Relaxed point defects in CuGa2AsTe2 (Cc)

Each is one defect in a periodic cell, named by the atoms that it adds and removes. Nearby atoms may have rearranged, and its site needn't be the most stable one. Unless it was free, the lattice is the bulk crystal's, which may come from another functional.

Ga in place of one Te atom (As8Cu8Ga17Te15, charge +1), loosely relaxed in r2SCAN:
48
Lattice="-6.0092 -6.2694 6.7747 -6.0092 6.2694 6.7747 -8.5062 -6.2694 -6.857" pbc="T T T"
Cu -9.625 -7.372 -3.42
Te -7.208 -3.147 -2.698
Te -10.875 -5.315 -2.563
Ga -14.33 -6.997 -0.19
Ga -3.655 -0.9 -0.15
Ga -10.887 -0.829 -0.185
Cu -14.418 -11.498 -0.025
Cu -10.781 -5.118 -0.012
Ga -7.391 -3.314 0.027
Ga -11.232 -9.356 0.311
As -8.564 -5.35 0.776
Te -4.79 -3.187 0.789
Te -12.079 -3.087 0.75
Te -8.395 -1.014 0.805
Ga -11.938 -6.992 0.922
Te -1.2 -0.983 0.876
Ga -15.79 -5.364 3.201
Ga -8.434 -5.417 3.238
Ga -12.1 0.786 3.189
Ga -4.823 0.85 3.213
Ga -15.826 -9.26 3.391
Cu -11.895 -7.31 3.42
Ga -12.191 -3.002 3.423
Cu -8.307 -1.063 3.373
Ga -4.914 -3.003 3.481
As -17.006 -7.277 4.141
As -9.679 -7.32 4.131
Te -13.264 -5.313 4.114
Te -9.596 -3.145 4.148
Te -16.915 -3.121 4.25
As -13.401 -1.04 4.16
As -6.081 -0.994 4.197
Te -9.615 0.952 4.204
Te -5.973 3.122 4.18
Te -5.99 -5.288 4.253
Ga -13.302 -0.967 6.615
Cu -13.126 -5.261 6.702
Ga -9.695 -3.269 6.83
Cu -9.549 1.006 6.76
Ga -6.175 3.006 6.873
As -18.193 -5.292 7.535
As -10.905 -5.256 7.522
Te -14.457 -3.213 7.505
Te -7.095 -3.069 7.576
Te -10.812 -1.016 7.618
As -7.326 0.995 7.582
Ga -14.534 -3.065 10.163
Cu -10.717 -1.053 10.183

Ga in place of one Te atom (As8Cu8Ga17Te15, charge -1), relaxed in r2SCAN:
48
Lattice="-6.0092 -6.2694 6.7747 -6.0092 6.2694 6.7747 -8.5062 -6.2694 -6.857" pbc="T T T"
Cu -9.614 -7.359 -3.431
Te -7.219 -3.11 -2.739
Te -10.901 -5.346 -2.504
Ga -10.92 -0.85 -0.183
Ga -3.587 -0.876 -0.174
Cu -14.399 -11.481 -0.037
Ga -14.263 -7.127 -0.05
Ga -7.316 -3.251 0.004
Cu -10.725 -5.174 0.054
Ga -11.194 -9.304 0.283
As -8.487 -5.253 0.725
Te -12.067 -3.135 0.74
Ga -11.964 -7.005 0.837
Te -4.763 -3.118 0.789
Te -8.438 -1.018 0.81
Te -1.156 -1 0.86
Ga -15.804 -5.389 3.156
Ga -8.403 -5.389 3.18
Ga -12.098 0.819 3.151
Ga -4.838 0.791 3.255
Ga -15.873 -9.305 3.409
Cu -11.886 -7.271 3.421
Ga -12.202 -2.998 3.41
Cu -8.326 -1.057 3.394
Ga -4.925 -2.956 3.497
As -17.018 -7.291 4.142
As -9.659 -7.287 4.112
Te -13.287 -5.299 4.117
As -13.389 -1.015 4.148
Te -5.987 -5.264 4.241
Te -9.621 -3.155 4.161
Te -16.902 -3.128 4.23
Te -9.649 0.985 4.196
Te -5.974 3.098 4.192
As -6.133 -1.007 4.269
Ga -13.267 -0.918 6.607
Cu -13.141 -5.272 6.713
Cu -9.561 1.043 6.763
Ga -9.752 -3.308 6.864
Ga -6.177 2.934 6.894
As -18.172 -5.25 7.506
Te -14.427 -3.186 7.504
As -10.93 -5.314 7.551
Te -7.201 -3.139 7.594
Te -10.821 -1.015 7.612
As -7.356 0.938 7.566
Ga -14.529 -3.046 10.158
Cu -10.733 -1.062 10.187

Ga in place of one Te atom (As8Cu8Ga17Te15, charge -3), relaxed in r2SCAN:
48
Lattice="-6.0092 -6.2694 6.7747 -6.0092 6.2694 6.7747 -8.5062 -6.2694 -6.857" pbc="T T T"
Cu -9.57 -7.339 -3.444
Te -10.85 -5.274 -2.638
Te -7.218 -3.12 -2.624
Cu -10.7 -5.165 -0.083
Ga -11.007 -1.2 -0.104
Ga -3.596 -0.834 -0.132
Cu -14.378 -11.542 -0.021
Ga -11.142 -9.551 0.132
Ga -7.389 -3.237 0.084
Ga -14.277 -3.318 0.163
Ga -11.902 -3.311 0.687
Te -12.027 -7.126 0.793
As -8.521 -5.277 0.776
Te -4.799 -3.115 0.808
Te -1.166 -1.066 0.833
Te -8.443 -0.969 0.83
Ga -12.228 -2.978 3.074
Ga -15.699 -5.426 3.16
Ga -8.459 -5.359 3.242
Ga -12.143 0.804 3.188
Ga -4.821 0.908 3.251
Ga -15.83 -9.223 3.409
Cu -11.991 -7.25 3.375
Cu -8.33 -1.046 3.404
Ga -4.937 -2.969 3.504
As -16.981 -7.242 4.165
As -9.753 -7.24 4.178
Te -5.989 -5.28 4.242
Te -13.283 -5.201 4.229
Te -16.892 -3.138 4.17
Te -9.63 -3.125 4.196
As -13.362 -1.069 4.177
As -6.107 -0.959 4.217
Te -9.66 1.014 4.214
Te -6.004 3.136 4.211
Ga -13.238 -0.859 6.605
Ga -6.002 -0.777 6.686
Cu -13.167 -5.181 6.794
Ga -9.686 -3.285 6.844
Cu -9.539 1.053 6.788
As -18.151 -5.405 7.514
As -10.928 -5.247 7.572
Te -14.483 -3.1 7.558
Te -7.097 -3.129 7.586
Te -10.784 -1.019 7.619
As -7.313 1.082 7.574
Ga -14.567 -2.973 10.233
Cu -10.688 -1.074 10.188

Ga in place of one Te atom (As8Cu8Ga17Te15, charge -2, atomic moments summing to 0.5 μB), relaxed in r2SCAN:
48
Lattice="-6.0092 -6.2694 6.7747 -6.0092 6.2694 6.7747 -8.5062 -6.2694 -6.857" pbc="T T T"
Cu -9.603 -7.368 -3.419
Te -7.235 -3.11 -2.69
Te -10.887 -5.322 -2.546
Ga -10.938 -0.832 -0.181
Ga -14.18 -7.119 -0.104
Ga -3.567 -0.876 -0.15
Cu -14.385 -11.466 -0.039
Cu -10.751 -5.209 0.009
Ga -7.352 -3.303 0.011
Ga -11.205 -9.227 0.262
Te -12.052 -3.152 0.734
As -8.533 -5.288 0.752
Te -4.771 -3.128 0.779
Te -8.451 -1.038 0.803
Ga -11.961 -7.005 0.939
Te -1.126 -0.993 0.872
Ga -15.784 -5.39 3.128
Ga -8.433 -5.422 3.205
Ga -12.109 0.845 3.155
Ga -4.833 0.799 3.245
Ga -15.867 -9.297 3.378
Cu -11.926 -7.292 3.362
Ga -12.217 -3.014 3.412
Cu -8.329 -1.065 3.383
Ga -4.913 -2.956 3.471
As -17.007 -7.285 4.133
As -9.715 -7.286 4.164
Te -13.298 -5.293 4.169
Te -5.993 -5.261 4.232
Te -16.892 -3.159 4.19
Te -9.63 -3.16 4.163
As -13.378 -1.014 4.158
As -6.128 -1.009 4.241
Te -9.65 0.982 4.194
Te -5.981 3.103 4.194
Ga -13.27 -0.926 6.623
Cu -13.149 -5.272 6.744
Cu -9.541 1.042 6.765
Ga -9.736 -3.313 6.869
Ga -6.163 2.938 6.899
As -18.158 -5.199 7.507
Te -14.432 -3.183 7.532
As -7.32 0.92 7.537
As -10.928 -5.313 7.555
Te -7.181 -3.109 7.563
Te -10.814 -1.017 7.612
Ga -14.556 -3.018 10.182
Cu -10.727 -1.062 10.189

Ga in place of one As atom (As7Cu8Ga17Te16, charge -2), relaxed in r2SCAN:
48
Lattice="-6.0092 -6.2694 6.7747 -6.0092 6.2694 6.7747 -8.5062 -6.2694 -6.857" pbc="T T T"
Cu -9.548 -7.315 -3.417
Te -10.854 -5.261 -2.612
Te -7.211 -3.148 -2.594
Ga -3.616 -0.88 -0.151
Ga -10.913 -0.684 -0.157
Cu -10.786 -5.199 -0.046
Ga -14.574 -3.277 0.045
Ga -7.381 -3.258 0.063
As -8.565 -5.265 0.743
Te -12.008 -7.257 0.788
Te -12.016 -3.117 0.766
Te -4.796 -3.15 0.809
Te -8.418 -1.001 0.851
Te -1.193 -1.009 0.863
Ga -12.059 0.825 3.105
Ga -15.699 -5.412 3.193
Ga -8.455 -5.406 3.186
Ga -4.797 0.86 3.247
Ga -15.778 -9.249 3.392
Cu -11.956 -7.325 3.359
Ga -12.22 -2.983 3.444
Cu -8.311 -1.033 3.421
Ga -4.884 -2.995 3.495
As -16.945 -7.287 4.141
Te -16.834 -3.13 4.124
As -9.725 -7.276 4.168
Te -13.245 -5.281 4.219
Te -6.013 -5.281 4.199
Te -9.608 -3.129 4.176
As -13.352 -0.985 4.216
As -6.08 -1.002 4.209
Te -5.946 3.144 4.208
Te -9.612 1.001 4.271
Ga -13.267 -0.884 6.644
Cu -6.08 -5.209 6.717
Ga -5.931 -0.847 6.665
Cu -13.138 -5.223 6.792
Cu -9.477 1.063 6.823
Ga -17.083 -3.442 6.884
Ga -9.766 -3.251 6.864
Ga -18.455 -5.312 7.5
As -10.907 -5.276 7.569
Te -14.405 -3.126 7.583
Te -7.198 -3.11 7.556
Te -10.81 -0.963 7.635
As -7.253 0.997 7.601
Ga -14.55 -3.016 10.24
Cu -10.661 -1.046 10.199

Ga in place of one As atom (As7Cu8Ga17Te16, charge -1, atomic moments summing to 0.6 μB), loosely relaxed in r2SCAN:
48
Lattice="-6.0092 -6.2694 6.7747 -6.0092 6.2694 6.7747 -8.5062 -6.2694 -6.857" pbc="T T T"
Cu -9.551 -7.312 -3.423
Te -10.84 -5.264 -2.6
Te -7.215 -3.122 -2.574
Ga -10.939 -0.768 -0.202
Ga -3.622 -0.869 -0.147
Cu -10.74 -5.202 -0.035
Ga -14.579 -3.285 0.022
Ga -7.386 -3.239 0.087
Te -12.017 -7.223 0.79
As -8.529 -5.266 0.784
Te -12.018 -3.147 0.756
Te -4.785 -3.136 0.803
Te -8.444 -0.977 0.853
Te -1.158 -1.004 0.868
Ga -15.701 -5.409 3.186
Ga -8.438 -5.413 3.236
Ga -12.158 0.839 3.181
Ga -4.793 0.862 3.257
Ga -15.771 -9.259 3.399
Cu -11.957 -7.307 3.356
Ga -12.206 -2.983 3.434
Cu -8.318 -1.023 3.417
Ga -4.88 -2.977 3.484
As -16.953 -7.297 4.11
Te -16.836 -3.122 4.111
As -9.729 -7.277 4.176
Te -13.243 -5.271 4.215
Te -5.949 -5.281 4.211
Te -9.596 -3.132 4.176
As -13.372 -1.013 4.233
As -6.089 -0.993 4.2
Te -9.659 0.988 4.24
Te -5.966 3.134 4.191
Cu -6.039 -5.218 6.733
Ga -13.276 -0.902 6.663
Ga -5.942 -0.825 6.653
Cu -13.144 -5.217 6.789
Ga -17.119 -3.364 6.841
Cu -9.5 1.053 6.796
Ga -9.748 -3.271 6.852
Ga -18.34 -5.319 7.542
As -10.912 -5.272 7.575
Te -14.451 -3.144 7.574
Te -7.152 -3.107 7.563
Te -10.799 -0.992 7.62
As -7.278 1.005 7.587
Ga -14.576 -3.027 10.238
Cu -10.668 -1.068 10.175

Ga in place of one Cu atom (As8Cu7Ga17Te16, charge +2), loosely relaxed in r2SCAN:
48
Lattice="-6.0092 -6.2694 6.7747 -6.0092 6.2694 6.7747 -8.5062 -6.2694 -6.857" pbc="T T T"
Cu -9.576 -7.303 -3.405
Ga -9.795 -3.018 -3.292
Te -10.874 -5.285 -2.577
Te -7.223 -3.12 -2.598
Ga -10.853 -0.931 -0.226
Ga -3.697 -0.853 -0.17
Ga -14.343 -11.521 -0.063
Ga -10.985 -9.458 0
Cu -10.743 -5.22 -0.018
Ga -7.378 -3.268 0.09
Te -12.054 -7.232 0.832
As -8.533 -5.275 0.796
Te -12.03 -3.149 0.764
Te -4.785 -3.145 0.811
Te -8.436 -0.983 0.84
Te -1.204 -1.056 0.886
Ga -15.665 -5.423 3.187
Ga -8.532 -5.408 3.24
Ga -12.093 0.867 3.298
Ga -4.805 0.875 3.252
Cu -11.978 -7.31 3.385
Ga -12.199 -2.984 3.444
Cu -8.345 -1.038 3.395
Ga -4.894 -2.917 3.477
As -16.99 -7.268 4.111
Te -16.847 -3.138 4.114
As -9.762 -7.288 4.175
Te -13.243 -5.266 4.213
Te -5.98 -5.272 4.169
Te -9.614 -3.118 4.171
As -13.379 -1.003 4.175
As -6.126 -0.967 4.184
Te -9.629 0.994 4.234
Te -5.99 3.137 4.18
Ga -13.26 -0.867 6.627
Ga -5.948 -0.804 6.615
Cu -13.169 -5.22 6.768
Ga -9.811 -3.302 6.825
Cu -9.529 1.041 6.788
Ga -6.065 2.93 6.836
Te -14.441 -3.141 7.549
As -18.061 -5.265 7.571
As -10.959 -5.279 7.584
Te -7.189 -3.084 7.605
Te -10.806 -1.003 7.626
As -7.314 0.991 7.594
Ga -14.588 -3.001 10.226
Cu -10.7 -1.078 10.183

Te in place of one As atom (As15Cu16Ga32Te33, charge +1), relaxed in r2SCAN:
96
Lattice="4.7607 0 -13.5906 -7.2577 -12.5389 -0.0411 -7.2577 12.5389 -0.0411" pbc="T T T"
Cu -6.001 -5.238 -13.621
Cu 1.256 -5.212 -13.579
Cu -2.373 1.038 -13.602
Ga -6.128 3.181 -13.643
Ga -2.633 9.248 -13.552
Ga -2.589 -3.306 -13.544
Ga 0.996 2.984 -13.525
Te -3.682 -9.378 -12.81
As -3.785 -5.277 -12.816
Te -7.299 -3.168 -12.817
Te -0.02 -3.127 -12.791
Te -7.384 0.997 -12.82
As -0.16 0.99 -12.791
Te -3.616 3.148 -12.8
As -3.786 7.253 -12.816
Te -0.055 -7.234 -12.712
Te -3.631 -1.025 -12.74
Te 3.566 -1.031 -12.707
Te -0.029 5.257 -12.732
Ga -3.679 -5.411 -10.362
Ga -3.675 7.137 -10.361
Ga -0.052 0.862 -10.338
Cu -3.56 -1.059 -10.184
Cu -7.196 5.235 -10.2
Cu 0.06 5.223 -10.179
Cu -3.583 11.497 -10.196
Ga -3.829 -9.258 -10.135
Ga -7.416 -2.993 -10.129
Ga -0.172 -2.984 -10.117
Ga -7.31 0.872 -10.123
Ga -3.797 3.309 -10.113
As -4.981 -7.258 -9.414
Te -4.84 -3.149 -9.404
As -8.636 -1.026 -9.397
As -1.341 -0.993 -9.392
Te -1.213 3.128 -9.391
Te -8.492 3.157 -9.4
As -4.977 5.291 -9.408
Te -4.844 9.394 -9.416
Te -1.232 -5.252 -9.338
Te -4.813 1.009 -9.333
Te 2.396 1.009 -9.314
Te -1.226 7.273 -9.34
Ga -4.868 -7.133 -6.96
Ga -4.865 5.405 -6.953
Ga -8.502 -0.885 -6.941
Ga -1.238 -0.868 -6.936
Cu -4.76 -11.499 -6.804
Cu -8.384 -5.243 -6.829
Cu -1.127 -5.222 -6.785
Cu -4.753 1.042 -6.777
Ga -4.99 -3.293 -6.725
Ga -8.625 2.988 -6.717
Ga -1.364 2.979 -6.713
Ga -4.994 9.243 -6.741
Te -6.032 -9.401 -6.024
As -6.169 -5.283 -6.021
Te -9.663 -3.157 -6.041
Te -2.404 -3.132 -5.996
Te -6.044 -1.016 -5.956
As -9.803 0.984 -6.034
As -2.533 0.986 -5.994
Te -6.034 3.138 -6.01
As -6.17 7.255 -6.021
Te -2.417 -7.269 -5.939
Te 1.217 -1.018 -5.927
Te -2.417 5.251 -5.94
Ga -6.054 -5.406 -3.57
Ga -9.656 0.847 -3.585
Ga -6.058 7.129 -3.568
Ga -2.446 0.86 -3.545
Ga -6.205 -9.243 -3.356
Ga -9.805 -3.02 -3.381
Cu -5.951 -1.047 -3.403
Cu -9.575 5.245 -3.432
Cu -2.326 5.225 -3.388
Cu -5.96 11.49 -3.416
Ga -2.557 -2.985 -3.325
Ga -6.179 3.29 -3.338
As -10.986 -1.016 -2.693
Te -10.852 3.136 -2.693
As -7.365 -7.252 -2.631
Te -7.224 -3.144 -2.625
As -3.733 -0.997 -2.603
Te -7.224 1.009 -2.56
Te 0.016 1.012 -2.551
Te -3.595 3.128 -2.601
As -7.359 5.28 -2.624
Te -7.227 9.396 -2.625
Te -3.611 -5.255 -2.538
Te -3.613 7.269 -2.537
Ga -10.764 -1.062 -0.271
Ga -7.264 -7.129 -0.184
Ga -3.638 -0.865 -0.154
Ga -7.223 5.425 -0.176
Cu -7.29 -11.494 -0.062

As in place of one Te atom (As17Cu16Ga32Te31, charge -1), relaxed in r2SCAN:
96
Lattice="4.7607 0 -13.5906 -7.2577 -12.5389 -0.0411 -7.2577 12.5389 -0.0411" pbc="T T T"
Cu -2.386 -11.511 -13.588
Cu -5.971 -5.223 -13.602
Cu -2.377 1.044 -13.58
Cu 1.183 -5.09 -13.507
Ga 1.013 2.944 -13.502
Ga -6.257 2.996 -13.537
Ga -2.629 9.267 -13.509
Ga -2.374 -3.275 -13.436
Te -3.65 -9.394 -12.813
As -3.738 -5.219 -12.819
As 0.002 -3.155 -12.799
Te -7.285 -3.135 -12.831
Te -3.635 -1.032 -12.758
As -0.154 0.949 -12.794
As -7.413 0.978 -12.837
Te -3.66 3.149 -12.811
As -3.817 7.272 -12.816
Te -0.029 -7.252 -12.738
Te 3.539 -1.016 -12.728
Te -0.024 5.247 -12.74
Ga -3.645 -5.417 -10.373
Ga -0.185 -2.969 -10.36
Ga -7.309 0.863 -10.379
Ga -3.692 7.159 -10.36
Ga -0.076 0.855 -10.346
Ga -7.425 -2.98 -10.156
Cu -3.563 -1.034 -10.203
Cu -7.207 5.245 -10.223
Cu 0.059 5.231 -10.181
Cu -3.574 11.492 -10.215
Ga -3.809 -9.255 -10.138
Ga -3.806 3.295 -10.137
As -4.974 -7.255 -9.422
Te -1.208 -5.213 -9.362
Te -4.837 -3.143 -9.42
As -8.613 -0.992 -9.44
As -1.333 -1.023 -9.423
Te -4.859 1.02 -9.357
Te -8.475 3.136 -9.44
Te -1.221 3.133 -9.388
As -4.983 5.288 -9.421
Te -4.879 9.405 -9.439
Te 2.389 1.011 -9.327
Te -1.234 7.287 -9.341
Ga -4.869 -7.126 -6.966
Ga -8.497 -0.868 -6.985
Ga -1.239 -0.884 -6.974
Ga -4.872 5.409 -6.967
Cu -4.761 -11.497 -6.81
Cu -8.389 -5.227 -6.823
Cu -1.128 -5.221 -6.804
Cu -4.754 1.04 -6.8
Ga -8.625 2.985 -6.764
Ga -4.998 9.254 -6.769
Ga -4.995 -3.284 -6.745
Ga -1.369 2.971 -6.713
Te -6.036 -9.396 -6.014
As -6.168 -5.275 -6.014
Te -9.666 -3.129 -6.03
Te -2.412 -3.136 -5.991
Te -6.051 -1.013 -5.955
As -9.798 0.99 -6.041
As -2.533 0.968 -5.995
Te -6.036 3.139 -6.012
As -6.169 7.264 -6.025
Te -2.416 -7.276 -5.944
Te 1.206 -1.017 -5.925
Te -2.421 5.251 -5.936
Ga -6.056 -5.386 -3.553
Ga -9.686 0.862 -3.58
Ga -6.058 7.145 -3.565
Ga -2.442 0.824 -3.526
Cu -5.944 -1.053 -3.395
Cu -9.583 5.241 -3.419
Cu -2.319 5.224 -3.375
Cu -5.945 11.493 -3.406
Ga -6.19 -9.249 -3.331
Ga -9.782 -2.986 -3.337
Ga -2.58 -2.985 -3.308
Ga -6.183 3.286 -3.332
As -7.354 -7.251 -2.612
Te -7.208 -3.143 -2.576
As -10.982 -0.997 -2.637
Te -7.235 1.009 -2.552
Te -10.856 3.131 -2.635
Te -3.592 3.113 -2.596
As -7.356 5.285 -2.619
Te -7.237 9.399 -2.61
Te -3.615 -5.255 -2.502
As -3.74 -1.01 -2.547
Te 0.02 1.008 -2.518
Te -3.608 7.283 -2.533
Ga -10.841 -0.874 -0.176
Ga -7.253 5.427 -0.156
Ga -7.249 -7.107 -0.15
Ga -3.754 -1.061 -0.058
